Relaxed point defects in ScZr4N4 (I4/m)

Each is one defect in a periodic cell, named by the atoms that it adds and removes. Nearby atoms may have rearranged, and its site needn't be the most stable one. Unless it was free, the lattice is the bulk crystal's, which may come from another functional.

One interstitial He atom (HeN8Sc2Zr8), relaxed in r2SCAN with the lattice free:
19
Lattice="3.6504 -3.6542 2.2985 3.6421 3.6436 2.2947 -0.0089 -0.0046 9.2005" pbc="T T T"
N 2.936 -1.423 2.34
Zr 2.299 0.866 2.311
Sc 3.668 -3.615 2.356
Zr 2.834 -1.323 4.635
N 5.121 -0.687 4.64
N 2.204 0.775 4.615
Zr 4.473 1.399 4.622
Sc 3.686 -3.588 6.789
N 2.94 -1.431 6.916
Zr 5.015 -0.782 6.908
Zr 2.271 0.809 6.906
N 4.367 1.49 6.918
He 3.232 2.857 8.436
Zr 2.831 -1.353 9.213
N 5.131 -0.718 9.217
N 2.188 0.775 9.222
Zr 4.508 1.342 9.258
N 4.378 1.504 11.544
Zr 4.97 -0.771 11.564
